Relaxed structures from a DFT study of Sb on Ga's site at the antiphase boundary on (110) in GaP (F-43m); after sliding sideways from the ideal structure

They can include metastable forms, forms that only their symmetry keeps from distorting, and reference structures, such as a clean host or a free molecule. Many lattices were held, and may come from another functional. Learned potentials proposed many of the starting structures, and made any amorphous part.

A periodic cell with the fault and a point defect at one site (107 Ga, 108 P and 1 Sb atoms), relaxed in r2SCAN:
216
Lattice="0 10.9329 0 -11.5961 0 0 0 0 34.8195" pbc="T T T"
P -0.088 9.625 0.677
Ga -1.885 2.936 0.94
Ga -9.606 3.052 0.888
P -11.581 4.34 0.927
P -3.838 4.294 0.939
P -7.671 4.377 0.899
Ga -2.017 8.339 0.903
Ga -9.679 8.389 0.908
P -7.767 9.799 0.949
P -3.885 9.776 0.926
Ga -5.779 2.947 0.955
Ga -5.828 8.425 0.956
Sb -11.317 0.061 2.884
Ga -3.807 0.181 2.866
Ga -7.674 0.268 2.863
P -5.715 1.582 2.906
P -1.858 1.552 2.907
P -9.359 1.912 2.896
Ga -7.733 5.701 2.861
Ga -3.867 5.668 2.863
Ga -0.002 5.694 2.863
P -1.949 7.044 2.903
P -9.679 7.074 2.902
P -5.797 7.058 2.903
Ga -5.771 2.964 4.848
P -11.574 4.347 4.796
P -3.831 4.307 4.79
P -7.66 4.392 4.824
Ga -5.843 8.446 4.84
P -7.785 9.81 4.776
P -3.893 9.782 4.803
Ga -1.882 2.955 4.862
Ga -9.59 3.072 4.901
Ga -2.038 8.333 4.911
Ga -9.694 8.4 4.894
P -0.116 9.616 5.082
Ga -7.741 0.094 6.803
Ga -3.868 0.09 6.814
P -9.661 1.533 6.767
P -5.802 1.506 6.769
P -1.936 1.513 6.788
Ga -3.903 5.515 6.83
Ga -0.001 5.55 6.825
Ga -7.69 5.577 6.848
P -1.972 6.906 6.819
P -9.65 6.95 6.8
P -5.79 7.004 6.78
Ga -0.002 0.124 6.925
P -9.667 2.593 8.707
P -5.817 2.565 8.71
P -1.947 2.6 8.71
Ga -7.729 4.004 8.667
Ga -3.902 3.987 8.675
Ga -0.004 4.005 8.667
P -9.656 8.059 8.708
P -5.787 8.078 8.707
P -1.933 8.058 8.702
Ga -11.584 9.476 8.713
Ga -7.729 9.484 8.656
Ga -3.857 9.486 8.667
Ga -9.668 1.137 10.623
Ga -5.806 1.125 10.626
Ga -1.935 1.143 10.628
Ga -9.665 6.607 10.624
Ga -5.8 6.612 10.618
Ga -1.937 6.611 10.621
P -7.731 5.25 10.674
P -3.871 5.251 10.67
P -0.004 5.252 10.672
P -7.739 10.707 10.674
P -3.863 10.716 10.678
P -0.005 10.713 10.714
P -9.666 2.527 12.553
P -5.801 2.524 12.55
P -1.935 2.53 12.557
Ga -7.732 3.892 12.593
Ga -3.869 3.893 12.591
Ga -0.002 3.894 12.592
P -9.668 7.988 12.56
P -5.801 7.992 12.554
P -1.937 7.988 12.56
Ga -7.737 9.352 12.594
Ga -3.867 9.355 12.595
Ga -0.005 9.353 12.622
Ga -9.665 1.159 14.496
Ga -5.8 1.158 14.493
Ga -1.935 1.159 14.497
P -7.732 5.259 14.513
P -3.87 5.258 14.513
P -0.003 5.259 14.514
Ga -9.665 6.621 14.499
Ga -5.801 6.624 14.495
Ga -1.937 6.621 14.499
P -7.733 10.727 14.51
P -3.867 10.727 14.512
P -0.002 10.729 14.529
P -9.664 2.526 16.434
P -5.8 2.524 16.433
P -1.935 2.526 16.435
Ga -7.731 3.891 16.434
Ga -3.868 3.891 16.434
Ga -0.001 3.89 16.434
P -9.664 7.991 16.435
P -5.799 7.992 16.433
P -1.934 7.991 16.435
Ga -7.732 9.358 16.432
Ga -3.867 9.358 16.433
Ga -0.001 9.357 16.443
Ga -9.663 1.158 18.372
Ga -5.799 1.157 18.371
Ga -1.933 1.158 18.372
P -7.73 5.26 18.354
P -3.866 5.26 18.354
P 0 5.26 18.354
Ga -9.663 6.624 18.372
Ga -5.798 6.625 18.371
Ga -1.934 6.623 18.372
P -7.731 10.726 18.354
P -3.865 10.726 18.354
P 0 10.728 18.359
P -9.662 2.526 20.312
P -5.797 2.525 20.313
P -1.932 2.526 20.312
Ga -11.595 3.891 20.273
Ga -7.729 3.891 20.272
Ga -3.865 3.891 20.273
P -9.662 7.991 20.313
P -5.797 7.992 20.313
P -1.932 7.991 20.313
Ga -7.73 9.357 20.272
Ga -3.864 9.357 20.272
Ga 0.001 9.356 20.273
Ga -9.661 1.141 22.244
Ga -5.796 1.14 22.244
Ga -1.931 1.141 22.244
P -11.594 5.249 22.191
P -7.728 5.249 22.19
P -3.864 5.249 22.191
Ga -9.661 6.607 22.244
Ga -5.796 6.608 22.245
Ga -1.931 6.607 22.245
P -11.594 10.716 22.187
P -7.729 10.715 22.191
P -3.863 10.715 22.19
P -9.66 2.594 24.158
P -5.796 2.592 24.159
P -1.931 2.594 24.158
Ga -11.594 4.01 24.199
Ga -7.727 4.01 24.198
Ga -3.865 4.01 24.199
P -9.661 8.06 24.158
P -5.795 8.061 24.16
P -1.93 8.06 24.159
Ga -11.594 9.477 24.192
Ga -7.729 9.478 24.2
Ga -3.862 9.478 24.199
Ga -11.593 0.093 26.027
Ga -7.729 0.089 26.044
Ga -3.862 0.09 26.043
Ga -11.594 5.555 26.042
Ga -7.726 5.556 26.039
Ga -3.865 5.555 26.041
P -9.661 1.508 26.081
P -5.796 1.505 26.082
P -1.93 1.508 26.08
P -9.661 6.971 26.079
P -5.795 6.974 26.082
P -1.931 6.971 26.08
Ga -9.658 2.963 27.996
Ga -5.796 2.959 27.997
Ga -1.93 2.965 27.994
P -7.725 4.321 28.049
Ga -9.661 8.422 27.992
Ga -5.795 8.426 27.998
Ga -1.932 8.423 27.994
P -11.594 9.78 28.026
P -11.592 4.321 28.052
P -3.865 4.32 28.052
P -7.73 9.781 28.052
P -3.862 9.784 28.052
Ga -11.591 0.212 29.932
P -9.659 1.578 29.927
P -5.799 1.567 29.925
P -1.927 1.58 29.924
P -9.659 7.042 29.929
P -5.796 7.048 29.936
P -1.933 7.042 29.931
Ga -7.731 0.206 29.972
Ga -3.858 0.215 29.966
Ga -11.594 5.679 29.973
Ga -7.726 5.677 29.969
Ga -3.867 5.679 29.972
P -11.588 9.777 31.84
Ga -9.661 2.943 31.872
Ga -5.807 2.927 31.868
Ga -1.936 2.949 31.867
P -7.725 4.305 31.886
P -3.882 4.292 31.881
P 0.001 4.306 31.892
Ga -9.654 8.414 31.868
Ga -5.782 8.426 31.875
Ga -1.93 8.414 31.872
P -7.725 9.781 31.901
P -3.854 9.79 31.892
Ga -0.01 0.226 33.736
Ga -7.736 0.216 33.829
Ga -3.87 0.216 33.822
P -9.666 1.591 33.825
P -5.802 1.582 33.828
P -1.936 1.585 33.811
Ga -3.876 5.641 33.808
Ga -11.595 5.683 33.808
Ga -7.688 5.705 33.786
P -9.645 7.029 33.794
P -1.96 7.002 33.783
P -5.773 7.071 33.816

A periodic cell with the fault and a point defect at one site (107 Ga, 108 P and 1 Sb atoms), relaxed in r2SCAN:
216
Lattice="0 10.9329 0 -11.5961 0 0 0 0 34.8195" pbc="T T T"
P -11.503 9.623 0.674
Ga -9.709 2.931 0.939
Ga -1.987 3.05 0.886
P -7.756 4.291 0.938
P -0.011 4.336 0.926
P -3.922 4.374 0.897
Ga -9.575 8.336 0.9
Ga -1.912 8.386 0.906
P -7.707 9.774 0.924
P -3.824 9.797 0.947
Ga -5.814 2.945 0.953
Ga -5.763 8.423 0.954
Sb -0.281 0.052 2.883
Ga -7.787 0.178 2.865
Ga -3.918 0.266 2.861
P -9.74 1.544 2.905
P -5.878 1.579 2.904
P -2.229 1.908 2.893
Ga -11.59 5.69 2.862
Ga -7.726 5.665 2.861
Ga -3.859 5.699 2.859
P -9.644 7.042 2.901
P -5.796 7.055 2.9
P -1.913 7.071 2.9
Ga -5.822 2.96 4.846
P -7.763 4.302 4.787
P -0.019 4.343 4.794
P -3.933 4.388 4.821
Ga -5.749 8.443 4.838
P -7.7 9.778 4.802
P -3.806 9.807 4.774
Ga -9.712 2.949 4.86
Ga -2.004 3.069 4.898
Ga -9.554 8.328 4.91
Ga -1.897 8.395 4.894
P -11.476 9.611 5.083
Ga -7.725 0.086 6.812
Ga -3.853 0.09 6.801
P -9.659 1.509 6.787
P -5.792 1.503 6.767
P -1.932 1.529 6.765
Ga -11.593 5.545 6.823
Ga -7.69 5.51 6.828
Ga -3.904 5.572 6.846
P -9.621 6.901 6.817
P -1.944 6.946 6.799
P -5.803 6.999 6.777
Ga -11.592 0.12 6.925
P -9.648 2.597 8.709
P -5.778 2.561 8.709
P -1.928 2.589 8.705
Ga -11.591 4.001 8.665
Ga -7.693 3.983 8.674
Ga -3.865 4 8.666
P -9.661 8.054 8.7
P -5.807 8.073 8.705
P -1.939 8.055 8.708
Ga -7.737 9.481 8.664
Ga -3.866 9.48 8.653
Ga -0.011 9.471 8.712
Ga -9.662 1.139 10.626
Ga -5.79 1.121 10.624
Ga -1.928 1.133 10.622
Ga -9.66 6.607 10.619
Ga -5.796 6.609 10.616
Ga -1.931 6.603 10.623
P -11.592 5.248 10.67
P -7.725 5.247 10.668
P -3.865 5.246 10.672
P -11.591 10.709 10.713
P -7.733 10.712 10.676
P -3.857 10.703 10.673
P -5.797 2.521 12.548
P -9.662 2.527 12.555
P -1.932 2.524 12.551
Ga -7.728 3.89 12.589
Ga -3.866 3.888 12.592
Ga 0 3.89 12.591
P -9.661 7.984 12.558
P -5.796 7.989 12.552
P -1.929 7.985 12.559
Ga -3.86 9.349 12.593
Ga -11.592 9.35 12.621
Ga -7.731 9.351 12.593
Ga -9.663 1.157 14.496
Ga -5.798 1.155 14.492
Ga -1.933 1.157 14.495
P -7.728 5.256 14.511
P -3.867 5.256 14.512
P 0 5.256 14.512
Ga -9.662 6.618 14.497
Ga -5.798 6.622 14.494
Ga -1.933 6.619 14.498
P -7.731 10.724 14.51
P -3.865 10.724 14.509
P 0 10.727 14.528
P -9.663 2.524 16.433
P -5.799 2.521 16.432
P -1.935 2.524 16.433
Ga -7.73 3.888 16.432
Ga -3.867 3.889 16.433
Ga -0.001 3.888 16.433
P -9.664 7.989 16.433
P -5.799 7.991 16.431
P -1.934 7.989 16.434
Ga -7.732 9.356 16.431
Ga -3.866 9.357 16.431
Ga -0.001 9.355 16.442
Ga -9.664 1.157 18.371
Ga -5.8 1.155 18.37
Ga -1.935 1.157 18.371
P -7.731 5.259 18.352
P -3.868 5.259 18.352
P -0.002 5.259 18.352
Ga -9.664 6.622 18.37
Ga -5.799 6.624 18.369
Ga -1.935 6.622 18.371
P -7.733 10.725 18.352
P -3.867 10.725 18.352
P -0.001 10.726 18.357
P -9.664 2.526 20.311
P -5.799 2.524 20.311
P -1.934 2.526 20.311
Ga -7.731 3.89 20.271
Ga -3.868 3.89 20.271
Ga -0.001 3.89 20.271
P -9.665 7.99 20.311
P -5.799 7.992 20.311
P -1.934 7.991 20.311
Ga -7.732 9.356 20.271
Ga -3.867 9.356 20.271
Ga -0.001 9.355 20.272
Ga -9.664 1.141 22.242
Ga -5.799 1.139 22.243
Ga -1.934 1.141 22.242
P -7.731 5.249 22.189
P -3.867 5.249 22.188
P -0.001 5.249 22.189
Ga -9.664 6.606 22.243
Ga -5.799 6.608 22.243
Ga -1.934 6.606 22.243
P -7.732 10.715 22.189
P -3.866 10.715 22.189
P -0.001 10.717 22.185
P -9.663 2.595 24.156
P -5.799 2.592 24.157
P -1.934 2.595 24.156
Ga -7.73 4.01 24.197
Ga -3.867 4.01 24.196
Ga -0.001 4.01 24.197
P -9.664 8.06 24.157
P -5.799 8.062 24.158
P -1.934 8.061 24.156
Ga -7.732 9.477 24.198
Ga -3.866 9.478 24.199
Ga -0.001 9.477 24.19
Ga -7.732 0.09 26.041
Ga -3.865 0.09 26.042
Ga 0 0.093 26.025
Ga -7.729 5.556 26.039
Ga -3.868 5.556 26.037
Ga -0.001 5.555 26.04
P -9.664 1.508 26.079
P -5.799 1.506 26.08
P -1.933 1.508 26.079
P -9.663 6.97 26.078
P -5.799 6.974 26.08
P -1.934 6.971 26.076
Ga -9.663 2.964 27.992
Ga -5.798 2.959 27.995
Ga -1.935 2.962 27.994
P -7.729 4.32 28.05
P -3.868 4.32 28.046
Ga -9.662 8.422 27.992
Ga -5.798 8.426 27.996
Ga -1.932 8.422 27.99
P -7.731 9.783 28.049
P 0.001 9.78 28.024
P -0.001 4.32 28.05
P -3.863 9.781 28.05
Ga -0.001 0.211 29.93
P -9.665 1.579 29.922
P -5.795 1.566 29.923
P -1.934 1.577 29.925
P -9.66 7.041 29.929
P -5.797 7.048 29.934
P -1.933 7.041 29.926
Ga -7.735 0.214 29.964
Ga -3.862 0.205 29.97
Ga -7.725 5.678 29.97
Ga -3.867 5.676 29.966
Ga 0.001 5.677 29.971
P -0.004 9.774 31.837
Ga -9.656 2.947 31.866
Ga -5.786 2.926 31.866
Ga -1.931 2.941 31.87
P -11.593 4.304 31.889
P -7.711 4.29 31.879
P -3.867 4.304 31.883
Ga -9.661 8.411 31.87
Ga -5.81 8.424 31.872
Ga -1.938 8.412 31.865
P -7.738 9.788 31.89
P -3.868 9.78 31.899
Ga -11.582 0.223 33.733
Ga -7.722 0.213 33.82
Ga -3.856 0.214 33.827
P -9.656 1.582 33.809
P -5.79 1.58 33.826
P -1.926 1.589 33.823
Ga -7.715 5.639 33.806
Ga -11.593 5.68 33.806
Ga -3.904 5.703 33.784
P -9.632 6.999 33.781
P -1.947 7.027 33.792
P -5.819 7.069 33.814

A periodic cell with the fault and a point defect at one site (107 Ga, 108 P and 1 Sb atoms), relaxed in r2SCAN:
216
Lattice="0 10.9329 0 -11.5961 0 0 0 0 34.8195" pbc="T T T"
P 0.001 9.407 0.696
Ga -5.798 2.927 0.947
P -7.703 4.32 0.933
P -3.892 4.32 0.933
Ga -9.597 8.269 0.9
Ga -1.998 8.269 0.9
Ga -9.619 2.954 0.988
Ga -1.976 2.953 0.988
P 0 4.27 0.967
Ga -5.797 8.403 0.955
P -7.743 9.752 0.951
P -3.852 9.752 0.951
Sb 0 0.426 2.501
Ga -7.68 0.201 2.878
Ga -3.915 0.201 2.878
P -5.798 1.586 2.901
Ga -7.712 5.677 2.871
Ga -3.884 5.677 2.871
Ga 0 5.667 2.868
P -9.655 7.02 2.907
P -1.941 7.02 2.907
P -5.798 7.062 2.914
P -9.419 1.749 3.031
P -2.176 1.749 3.032
P 0 9.893 4.669
Ga -5.798 2.975 4.849
P -7.684 4.396 4.837
P -3.911 4.396 4.837
P 0 4.351 4.817
Ga -9.669 8.477 4.789
Ga -1.927 8.477 4.79
P -7.722 9.805 4.804
P -3.874 9.805 4.804
Ga -9.611 3.071 4.947
Ga -1.985 3.071 4.947
Ga -5.798 8.438 4.859
Ga 0 0.148 6.74
P -9.676 7.042 6.744
P -1.921 7.041 6.745
Ga -7.731 0.123 6.811
Ga -3.867 0.123 6.811
P -5.799 1.536 6.768
P -9.653 1.556 6.788
P -1.944 1.556 6.789
Ga -7.723 5.641 6.826
Ga -3.875 5.64 6.826
Ga -0.001 5.612 6.81
P -5.799 7.044 6.81
Ga -0.001 9.523 8.607
P -9.665 2.638 8.71
P -5.799 2.643 8.682
P -1.932 2.638 8.71
Ga -7.737 4.063 8.651
Ga -3.86 4.063 8.651
Ga -0.001 4.06 8.655
P -9.668 8.108 8.68
P -5.799 8.13 8.725
P -1.929 8.108 8.68
Ga -7.737 9.527 8.664
Ga -3.86 9.528 8.665
Ga -9.667 1.183 10.62
Ga -5.8 1.189 10.606
Ga -1.932 1.183 10.62
Ga -9.666 6.648 10.602
Ga -1.933 6.648 10.603
Ga -5.799 6.65 10.62
P -0.001 10.754 10.635
P -7.732 5.289 10.667
P -3.867 5.289 10.667
P -0.002 5.289 10.668
P -7.734 10.762 10.672
P -3.865 10.762 10.672
P -5.8 2.56 12.546
P -9.665 8.025 12.54
P -1.936 8.026 12.54
P -9.667 2.56 12.553
P -1.933 2.56 12.554
Ga -7.734 3.925 12.586
Ga -3.867 3.925 12.586
Ga -0.002 3.926 12.589
P -5.8 8.026 12.554
Ga -7.733 9.392 12.586
Ga -3.868 9.392 12.586
Ga -0.002 9.391 12.563
Ga -9.667 1.183 14.49
Ga -5.801 1.184 14.487
Ga -1.934 1.182 14.491
P -7.734 5.285 14.509
P -3.867 5.286 14.509
P -0.003 5.287 14.51
Ga -5.801 6.65 14.493
Ga -9.666 6.652 14.484
Ga -1.935 6.652 14.484
P -0.003 10.748 14.494
P -7.734 10.752 14.51
P -3.868 10.751 14.51
P -9.666 2.54 16.433
P -5.8 2.541 16.431
P -1.933 2.54 16.433
Ga -7.733 3.908 16.429
Ga -3.866 3.908 16.429
Ga -0.001 3.909 16.43
P -9.665 8.008 16.429
P -5.8 8.008 16.435
P -1.934 8.008 16.429
Ga -7.732 9.375 16.43
Ga -3.867 9.375 16.43
Ga -0.001 9.375 16.42
P 0 10.733 18.349
Ga -9.664 1.165 18.371
Ga -5.798 1.166 18.369
Ga -1.933 1.166 18.371
P -7.731 5.267 18.355
P -3.865 5.267 18.355
P 0 5.267 18.356
Ga -9.664 6.632 18.368
Ga -5.798 6.632 18.372
Ga -1.933 6.632 18.368
P -7.731 10.734 18.356
P -3.866 10.734 18.356
P -9.663 2.523 20.318
P -5.798 2.523 20.316
P -1.932 2.523 20.318
Ga -7.73 3.89 20.273
Ga -3.865 3.889 20.273
Ga 0 3.889 20.275
P -9.663 7.99 20.314
P -5.798 7.99 20.318
P -1.932 7.989 20.314
Ga -7.731 9.356 20.274
Ga -3.865 9.356 20.274
Ga 0 9.356 20.268
Ga -5.797 1.129 22.247
P -7.73 5.238 22.198
P -3.865 5.238 22.197
P 0.001 5.237 22.2
Ga -9.663 6.596 22.247
Ga -5.797 6.597 22.25
Ga -1.932 6.596 22.247
P -7.73 10.704 22.198
P -3.864 10.704 22.198
P 0.001 10.705 22.191
Ga -9.663 1.13 22.25
Ga -1.932 1.13 22.25
P -9.661 2.573 24.172
P -5.796 2.572 24.167
P -1.932 2.573 24.172
Ga -11.595 3.989 24.209
Ga -7.728 3.99 24.205
Ga -3.865 3.99 24.205
P -9.662 8.04 24.165
P -5.797 8.041 24.17
P -1.931 8.04 24.165
Ga -11.595 9.459 24.198
Ga -7.73 9.458 24.207
Ga -3.863 9.458 24.207
Ga -11.594 0.065 26.042
Ga -7.73 0.062 26.055
Ga -3.862 0.062 26.055
P -9.662 1.481 26.095
P -5.796 1.479 26.088
P -1.931 1.481 26.095
Ga -11.594 5.527 26.055
Ga -7.728 5.529 26.051
Ga -3.865 5.529 26.051
P -9.662 6.944 26.085
P -5.797 6.948 26.091
P -1.931 6.944 26.085
Ga -9.661 2.927 28.02
Ga -5.797 2.924 28.006
Ga -1.932 2.928 28.02
Ga -9.662 8.386 28.005
Ga -5.797 8.389 28.015
Ga -1.93 8.386 28.005
P -11.594 9.747 28.043
P -11.595 4.285 28.066
P -7.727 4.285 28.059
P -3.866 4.285 28.059
P -7.732 9.746 28.062
P -3.86 9.745 28.061
P -5.796 1.517 29.925
P -9.66 6.997 29.938
P -1.934 6.997 29.938
Ga -11.595 0.168 29.961
Ga -7.736 0.167 29.983
Ga -3.856 0.166 29.983
P -9.665 1.537 29.954
P -1.928 1.537 29.954
Ga -11.595 5.632 29.994
Ga -7.729 5.629 29.987
Ga -3.866 5.629 29.987
P -5.797 7.003 29.953
Ga -9.669 2.882 31.92
Ga -5.797 2.867 31.869
Ga -1.925 2.882 31.92
P -7.719 4.231 31.892
P -3.875 4.232 31.892
P 0.001 4.255 31.916
Ga -9.66 8.364 31.879
Ga -5.797 8.388 31.887
Ga -1.934 8.363 31.879
P -7.736 9.744 31.913
P -3.859 9.743 31.912
P 0.001 9.726 31.866
Ga 0 0.107 33.816
Ga -7.735 0.178 33.842
Ga -3.859 0.178 33.841
P -5.797 1.539 33.837
Ga -7.691 5.619 33.788
Ga -3.904 5.619 33.788
Ga 0.001 5.623 33.839
P -9.625 6.943 33.779
P -1.97 6.943 33.78
P -5.798 7.031 33.825
P -9.68 1.527 33.888
P -1.915 1.527 33.888

A periodic cell with the fault and a point defect at one site (107 Ga, 108 P and 1 Sb atoms), relaxed in r2SCAN:
216
Lattice="0 10.9329 0 -11.5961 0 0 0 0 34.8195" pbc="T T T"
P -3.861 4.311 0.938
P -7.639 4.419 0.918
P -0.085 4.421 0.918
P -11.582 9.812 0.944
P -7.736 9.811 0.944
P -3.861 9.791 0.94
Sb -9.66 2.784 1.018
Ga -5.783 2.938 0.959
Ga -1.939 2.938 0.959
Ga -9.659 8.432 0.96
Ga -5.801 8.431 0.957
Ga -1.92 8.431 0.957
Ga -7.694 0.151 2.949
Ga -3.86 0.213 2.876
Ga -0.026 0.152 2.949
P -5.801 1.578 2.914
P -1.92 1.578 2.914
Ga -7.72 5.713 2.896
Ga -3.861 5.677 2.866
Ga -0.002 5.713 2.896
P -9.659 7.065 2.91
P -5.781 7.06 2.91
P -1.94 7.061 2.91
P -9.658 1.325 3.388
P -7.722 4.332 4.803
P -3.861 4.322 4.795
P -0.001 4.331 4.803
P -7.688 9.725 4.849
P -0.034 9.725 4.849
P -3.861 9.785 4.804
Ga -5.794 2.961 4.856
Ga -1.929 2.961 4.856
Ga -9.659 8.422 4.873
Ga -5.766 8.388 4.889
Ga -1.956 8.389 4.889
Ga -9.659 2.992 4.985
Ga -11.587 0.095 6.821
Ga -7.734 0.095 6.821
Ga -3.863 0.089 6.814
P -9.661 1.527 6.843
P -5.797 1.506 6.775
P -1.928 1.505 6.775
Ga -7.726 5.545 6.831
Ga -3.862 5.517 6.835
Ga 0.001 5.545 6.83
P -5.78 6.942 6.802
P -1.944 6.942 6.802
P -9.66 6.961 6.783
P -5.803 2.581 8.706
P -1.924 2.581 8.706
Ga -11.585 3.997 8.679
Ga -7.738 3.997 8.679
Ga -3.864 3.982 8.673
P -9.662 8.057 8.702
P -5.794 8.057 8.707
P -1.933 8.057 8.707
Ga -11.594 9.478 8.664
Ga -7.73 9.478 8.664
Ga -3.864 9.476 8.66
P -9.662 2.58 8.783
Ga -5.802 1.13 10.621
Ga -1.929 1.13 10.621
Ga -9.664 6.606 10.619
Ga -5.796 6.607 10.623
Ga -1.936 6.607 10.623
Ga -9.664 1.13 10.668
P -3.866 5.245 10.67
P -7.728 5.252 10.677
P -0.003 5.252 10.677
P -7.732 10.704 10.683
P -3.866 10.711 10.672
P 0 10.704 10.683
P -5.8 2.523 12.549
P -1.934 2.523 12.549
P -9.665 2.526 12.58
Ga -7.732 3.89 12.594
Ga -3.867 3.888 12.589
Ga -0.003 3.89 12.594
P -9.665 7.988 12.555
P -5.797 7.988 12.558
P -1.938 7.989 12.557
Ga -7.731 9.349 12.599
Ga -0.004 9.349 12.599
Ga -3.867 9.356 12.593
Ga -9.667 1.157 14.509
Ga -5.802 1.158 14.492
Ga -1.935 1.158 14.492
P -7.733 5.26 14.512
P -3.869 5.256 14.51
P -0.005 5.26 14.512
Ga -9.667 6.622 14.494
Ga -5.799 6.622 14.496
Ga -1.938 6.622 14.496
P -7.734 10.726 14.513
P -3.869 10.729 14.509
P -0.004 10.726 14.513
P -9.668 2.528 16.439
P -5.803 2.526 16.43
P -1.936 2.526 16.43
Ga -7.734 3.893 16.432
Ga -3.869 3.89 16.431
Ga -0.005 3.893 16.432
P -9.667 7.993 16.43
P -5.801 7.993 16.431
P -1.938 7.993 16.431
Ga -7.734 9.358 16.432
Ga -3.869 9.361 16.43
Ga -0.005 9.358 16.432
P -7.735 5.265 18.35
P -3.87 5.262 18.35
P -0.006 5.265 18.35
P -3.87 10.731 18.35
Ga -9.668 1.16 18.369
Ga -5.804 1.16 18.367
Ga -1.937 1.16 18.367
Ga -9.668 6.627 18.367
Ga -5.802 6.627 18.367
Ga -1.939 6.627 18.367
P -7.736 10.729 18.351
P -0.005 10.729 18.351
P -9.669 2.532 20.303
P -5.803 2.53 20.307
P -1.937 2.53 20.307
Ga -7.735 3.896 20.266
Ga -3.87 3.894 20.268
Ga -0.006 3.896 20.266
P -9.668 7.997 20.307
P -5.802 7.997 20.307
P -1.939 7.997 20.307
Ga -7.735 9.36 20.268
Ga -3.87 9.363 20.268
Ga -0.006 9.36 20.267
Ga -9.668 1.145 22.227
Ga -5.804 1.147 22.239
Ga -1.937 1.147 22.239
P -7.735 5.257 22.182
P -3.87 5.254 22.185
P -0.006 5.257 22.182
Ga -9.668 6.613 22.238
Ga -5.801 6.613 22.237
Ga -1.939 6.613 22.237
P -7.735 10.721 22.183
P -3.87 10.723 22.185
P -0.005 10.721 22.183
P -9.667 2.602 24.128
P -5.803 2.601 24.154
P -1.936 2.6 24.154
Ga -7.735 4.018 24.188
Ga -3.869 4.016 24.194
Ga -0.004 4.018 24.188
P -9.667 8.067 24.152
P -5.8 8.067 24.15
P -1.938 8.067 24.15
Ga -7.734 9.482 24.191
Ga -3.869 9.485 24.193
Ga -0.005 9.482 24.191
Ga -7.733 0.096 26.031
Ga -3.868 0.098 26.035
Ga -0.003 0.096 26.031
P -9.666 1.515 26.044
Ga -7.732 5.567 26.029
Ga -3.868 5.562 26.035
Ga -0.004 5.567 26.029
P -5.802 1.512 26.075
P -1.934 1.512 26.075
P -9.666 6.982 26.075
P -5.799 6.981 26.073
P -1.938 6.981 26.073
Ga -9.665 2.972 27.935
Ga -5.803 2.967 27.988
Ga -1.93 2.967 27.988
P -7.732 4.33 28.037
P -3.866 4.318 28.042
P -0.001 4.33 28.037
Ga -9.665 8.436 27.99
Ga -5.794 8.435 27.986
Ga -1.938 8.435 27.986
P -7.729 9.791 28.042
P -3.866 9.799 28.048
P -0.004 9.791 28.042
P -9.663 1.582 29.843
P -5.8 1.592 29.93
P -1.93 1.592 29.93
P -5.786 7.047 29.916
P -1.943 7.047 29.916
P -9.663 7.051 29.925
Ga -7.728 0.221 29.958
Ga -3.865 0.23 29.966
Ga -0.001 0.221 29.958
Ga -7.724 5.693 29.953
Ga -3.865 5.672 29.961
Ga -0.006 5.693 29.954
Ga -9.661 2.978 31.739
Ga -5.795 2.956 31.877
Ga -1.931 2.955 31.877
P -7.725 4.328 31.877
P -3.863 4.322 31.9
P -0.001 4.328 31.877
Ga -9.661 8.421 31.865
Ga -5.775 8.414 31.855
Ga -1.951 8.415 31.855
P -7.712 9.761 31.868
P -3.863 9.802 31.889
P -0.014 9.761 31.868
P -9.659 1.487 33.527
Ga -7.709 0.188 33.783
Ga -3.862 0.221 33.829
Ga -0.013 0.188 33.783
P -5.8 1.588 33.823
P -1.923 1.588 33.823
Ga -7.721 5.726 33.78
Ga -3.862 5.688 33.83
Ga -0.003 5.727 33.78
P -9.66 7.076 33.822
P -5.783 7.076 33.816
P -1.941 7.076 33.816
